Relaxed structures: Fdd2 Ba3P4(010) on R-3m Sr2NI(0001)

3 cells of Ba3P4(010) on 10 of Sr2NI(0001), with [101] along [1-210]; the film is strained by +3.9% and −2.8% in the plane and −0.2% along its normal. The learned potential PET-MAD placed the film on the substrate, for up to three pairs of terminations. DFT then relaxed up to 6 Å on each side of the interface, with the rest of the substrate held and the rest of the film rigid, and the same atoms of each slab alone.

The interface (45 Ba, 30 I, 30 N, 60 P and 60 Sr atoms), relaxed in r2SCAN+rVV10:
225
Lattice="-8.0054 0 0 2.0014 -17.3323 0 0 0 60.48" pbc="T T F"
I -0.034 -16.194 7.1
I -2.035 -12.727 7.1
I -4.037 -9.261 7.1
I -6.038 -5.795 7.1
I -0.034 -2.328 7.1
Sr -1.958 -17.308 9.53
Sr -0.059 -13.9 9.459
Sr -3.959 -13.842 9.53
Sr -5.961 -10.375 9.53
Sr -2.061 -10.434 9.459
Sr -4.062 -6.967 9.459
Sr 0.043 -6.909 9.53
Sr -6.063 -3.501 9.459
Sr -1.958 -3.442 9.53
Sr -0.059 -0.034 9.459
N -5.987 -15.011 10.799
N -2.022 -15.03 10.843
N -4.023 -11.563 10.843
N 0.017 -11.544 10.799
N -6.024 -8.097 10.843
N -1.984 -8.078 10.799
N -3.986 -4.611 10.799
N -0.02 -4.63 10.843
N -2.022 -1.164 10.843
N -5.987 -1.145 10.799
Sr -4.016 -16.186 12.114
Sr 0.013 -16.169 12.14
Sr -6.018 -12.72 12.114
Sr -1.988 -12.703 12.14
Sr -0.013 -9.253 12.114
Sr -3.989 -9.236 12.14
Sr -5.991 -5.77 12.14
Sr -2.015 -5.787 12.114
Sr -4.016 -2.32 12.114
Sr 0.013 -2.304 12.14
I -4.003 -13.866 14.653
I 0 -13.866 14.653
I -6.004 -10.399 14.653
I -2.001 -10.399 14.653
I -4.003 -6.933 14.653
I 0 -6.933 14.653
I -6.004 -3.466 14.653
I -2.001 -3.466 14.653
I -4.003 0 14.653
I 0 0 14.653
Sr -6.004 -15.021 17.195
Sr -2.001 -15.021 17.195
Sr -4.003 -11.555 17.195
Sr 0 -11.555 17.195
Sr -6.004 -8.088 17.195
Sr -2.001 -8.088 17.195
Sr -4.003 -4.622 17.195
Sr 0 -4.622 17.195
Sr -6.004 -1.155 17.195
Sr -2.001 -1.155 17.195
N -4.003 -16.177 18.509
N 0 -16.177 18.509
N -6.004 -12.71 18.509
N -2.001 -12.71 18.509
N -4.003 -9.244 18.509
N 0 -9.244 18.509
N -6.004 -5.777 18.509
N -2.001 -5.777 18.509
N -4.003 -2.311 18.509
N 0 -2.311 18.509
Sr -4.003 -13.866 19.824
Sr 0 -13.866 19.824
Sr -6.004 -10.399 19.824
Sr -2.001 -10.399 19.824
Sr -4.003 -6.933 19.824
Sr 0 -6.933 19.824
Sr -6.004 -3.466 19.824
Sr -2.001 -3.466 19.824
Sr -4.003 0 19.824
Sr 0 0 19.824
I -6.004 -15.021 22.365
I -2.001 -15.021 22.365
I -4.003 -11.555 22.365
I 0 -11.555 22.365
I -6.004 -8.088 22.365
I -2.001 -8.088 22.365
I -4.003 -4.622 22.365
I 0 -4.622 22.365
I -6.004 -1.155 22.365
I -2.001 -1.155 22.365
Sr -3.96 -16.187 24.935
Sr 0.016 -16.179 24.913
Sr -5.941 -12.716 24.871
Sr -1.965 -12.742 24.892
Sr -4.008 -9.236 24.882
Sr -0.014 -9.205 24.864
Sr -6.063 -5.761 24.919
Sr -2.047 -5.769 24.917
Sr -4.006 -2.327 24.908
Sr -0.019 -2.312 24.896
N -5.965 -10.401 26.132
N -2.027 -3.451 26.135
N -3.948 -13.875 26.239
N 0.06 -13.88 26.167
N -1.965 -10.372 26.192
N -4.031 -6.935 26.24
N -0.078 -6.924 26.216
N -7.96 -0.005 26.233
N -6.052 -3.444 26.261
N -4.012 -0.028 26.278
Sr 0.084 -11.518 27.385
Sr -5.982 -15.036 27.504
Sr -3.889 -11.549 27.512
Sr -6.036 -8.061 27.498
Sr -6.006 -1.174 27.548
Sr -2.011 -1.157 27.529
Sr -1.935 -15.012 27.622
Sr -2.056 -8.142 27.562
Sr -4.121 -4.649 27.559
Sr -0.099 -4.591 27.555
I -1.53 -12.584 29.822
I -6.27 -5.855 29.918
I 0.249 -16.25 29.972
I -4.425 -9.39 29.95
I -2.533 -3.231 30.054
Ba -5.311 -17.183 32.341
P -1.018 -8.889 32.343
Ba -1.14 -5.532 32.285
P -3.136 -14.842 32.385
P -6.996 -3.044 32.441
Ba -3.213 -11.318 32.474
Ba -6.219 -8.169 33.484
Ba -0.377 -13.956 33.699
P -0.385 -10.519 33.724
P -4.231 -5.657 33.721
P -6.368 -4.749 33.72
P -2.475 -16.366 33.819
P -6.285 -11.44 33.775
Ba -4.293 -2.371 33.785
P -0.294 -17.248 33.858
P -2.641 -4.795 35.028
P 1.299 -16.286 35.069
P -4.73 -10.508 35.099
Ba -4.463 -13.911 35.238
Ba -2.377 -8.107 35.214
Ba -0.42 -2.349 35.249
Ba 0.628 -10.954 36.816
Ba -5.348 -5.239 36.789
Ba -1.365 -16.751 36.855
P -1.687 -13.402 36.893
P 0.334 -7.621 36.924
P -5.675 -1.856 36.92
P -3.239 -14.297 38.207
P -1.238 -8.519 38.207
P -7.242 -2.742 38.207
Ba -5.23 -16.797 38.296
P -5.388 -13.419 38.333
Ba -3.228 -11.02 38.296
P -3.386 -7.642 38.333
Ba -1.227 -5.242 38.296
P -1.385 -1.865 38.333
P -5.928 -11.727 39.682
P -3.927 -5.949 39.682
P -1.925 -0.172 39.682
Ba -0.267 -14.008 39.775
Ba -6.271 -8.231 39.775
Ba -4.27 -2.454 39.775
Ba -4.273 -14.01 41.352
P -1.924 -11.728 41.442
Ba -2.272 -8.232 41.352
P 0.077 -5.95 41.442
Ba -0.271 -2.455 41.352
P -5.927 -0.173 41.442
Ba -1.227 -16.796 42.832
P -1.385 -13.424 42.788
Ba 0.775 -11.019 42.832
P 0.617 -7.646 42.788
Ba -5.229 -5.241 42.832
P -5.387 -1.869 42.788
P 0.766 -14.289 42.92
P -5.238 -8.512 42.92
P -3.237 -2.734 42.92
P -5.678 -13.429 44.225
P -3.677 -7.652 44.225
P -1.675 -1.874 44.225
Ba -5.393 -16.784 44.286
Ba -3.392 -11.007 44.286
Ba -1.39 -5.229 44.286
Ba -0.395 -13.896 45.922
Ba -6.399 -8.119 45.922
Ba -4.397 -2.342 45.922
P -2.679 -16.32 45.99
P -0.678 -10.543 45.99
P -6.682 -4.765 45.99
P -4.239 -17.185 47.293
P -2.238 -11.408 47.293
P -0.237 -5.63 47.293
P 1.617 -16.308 47.419
Ba -4.229 -13.909 47.382
P -4.387 -10.531 47.419
Ba -2.228 -8.131 47.382
P -2.385 -4.753 47.419
Ba -0.226 -2.354 47.382
P 1.085 -14.629 48.779
P -4.919 -8.852 48.779
P -2.918 -3.074 48.779
Ba -1.284 -16.9 48.897
Ba 0.717 -11.123 48.897
Ba -5.287 -5.345 48.897
Ba -5.253 -16.992 50.427
Ba -3.252 -11.215 50.427
Ba -1.251 -5.437 50.427
P -2.969 -14.673 50.639
P -0.967 -8.896 50.639
P -6.971 -3.119 50.639
Ba -0.119 -14.023 51.728
Ba -6.123 -8.246 51.728
Ba -4.121 -2.469 51.728
P -0.22 -17.19 52.014
P -6.224 -11.412 52.014
P -4.223 -5.635 52.014
P -2.382 -16.36 52.053
P -0.381 -10.582 52.053
P -6.385 -4.805 52.053
P 1.38 -16.385 53.298
Ba -4.482 -13.996 53.35
P -4.624 -10.608 53.298
Ba -2.481 -8.218 53.35
P -2.623 -4.83 53.298
Ba -0.479 -2.441 53.35

The strained slab of Fdd2 Ba3P4(010) alone (45 Ba and 60 P atoms), relaxed in r2SCAN+rVV10:
105
Lattice="-8.0054 0 0 2.0014 -17.3323 0 0 0 34.56" pbc="T T F"
Ba -5.203 -17.077 6.71
Ba -3.202 -11.3 6.71
Ba -1.201 -5.522 6.71
P -3.053 -14.643 6.848
P -1.051 -8.866 6.848
P -7.056 -3.088 6.848
P -0.27 -17.194 8.12
P -6.274 -11.417 8.119
P -4.273 -5.639 8.12
P -2.416 -16.295 8.201
P -0.414 -10.518 8.201
P -6.419 -4.741 8.201
Ba -0.397 -13.883 8.338
Ba -6.4 -8.106 8.337
Ba -4.399 -2.328 8.338
P 1.332 -16.337 9.447
P -4.672 -10.56 9.447
P -2.671 -4.782 9.448
Ba -4.444 -13.892 9.667
Ba -2.442 -8.114 9.667
Ba -0.441 -2.337 9.667
Ba -1.328 -16.747 11.248
Ba 0.673 -10.969 11.247
Ba -5.332 -5.192 11.248
P -1.681 -13.392 11.374
P 0.32 -7.615 11.374
P -5.684 -1.837 11.374
Ba -5.236 -16.788 12.748
P -3.245 -14.287 12.66
Ba -3.234 -11.011 12.748
P -1.243 -8.51 12.66
Ba -1.233 -5.233 12.748
P -7.247 -2.732 12.66
P -5.393 -13.41 12.786
P -3.392 -7.633 12.786
P -1.391 -1.855 12.786
P -5.934 -11.717 14.135
P -3.932 -5.94 14.135
P -1.931 -0.163 14.135
Ba -0.273 -13.999 14.228
Ba -6.277 -8.222 14.228
Ba -4.276 -2.444 14.228
Ba -4.279 -14 15.805
Ba -2.278 -8.223 15.805
Ba -0.276 -2.446 15.805
P -1.93 -11.719 15.895
P 0.072 -5.941 15.895
P -5.932 -0.164 15.895
P -1.391 -13.414 17.24
P 0.611 -7.637 17.24
P -5.393 -1.859 17.24
Ba -1.232 -16.787 17.285
Ba 0.769 -11.01 17.285
Ba -5.235 -5.232 17.285
P 0.76 -14.28 17.373
P -5.244 -8.502 17.373
P -3.243 -2.725 17.373
Ba -5.399 -16.775 18.739
P -5.684 -13.42 18.678
Ba -3.398 -10.998 18.739
P -3.683 -7.643 18.678
Ba -1.396 -5.22 18.739
P -1.681 -1.865 18.678
P -2.685 -16.311 20.443
Ba -0.4 -13.887 20.375
P -0.684 -10.533 20.443
Ba -6.405 -8.11 20.375
P -6.688 -4.756 20.443
Ba -4.403 -2.332 20.375
P -4.245 -17.176 21.746
P -2.244 -11.399 21.746
P -0.243 -5.621 21.746
Ba -4.235 -13.899 21.834
Ba -2.234 -8.122 21.834
Ba -0.232 -2.344 21.834
P 1.611 -16.299 21.872
P -4.393 -10.521 21.872
P -2.391 -4.744 21.872
P 1.079 -14.62 23.232
P -4.925 -8.842 23.232
P -2.924 -3.065 23.232
Ba -1.29 -16.891 23.35
Ba 0.712 -11.113 23.35
Ba -5.292 -5.336 23.35
Ba -5.259 -16.983 24.88
Ba -3.258 -11.205 24.88
Ba -1.256 -5.428 24.88
P -2.974 -14.664 25.091
P -0.973 -8.887 25.091
P -6.977 -3.109 25.091
Ba -0.124 -14.014 26.181
Ba -6.129 -8.236 26.181
Ba -4.127 -2.459 26.181
P -0.226 -17.18 26.467
P -2.388 -16.351 26.506
P -6.23 -11.403 26.467
P -0.387 -10.573 26.506
P -4.229 -5.626 26.467
P -6.391 -4.796 26.506
P 1.374 -16.376 27.751
Ba -4.488 -13.986 27.802
P -4.63 -10.598 27.751
Ba -2.487 -8.209 27.802
P -2.628 -4.821 27.751
Ba -0.485 -2.432 27.802
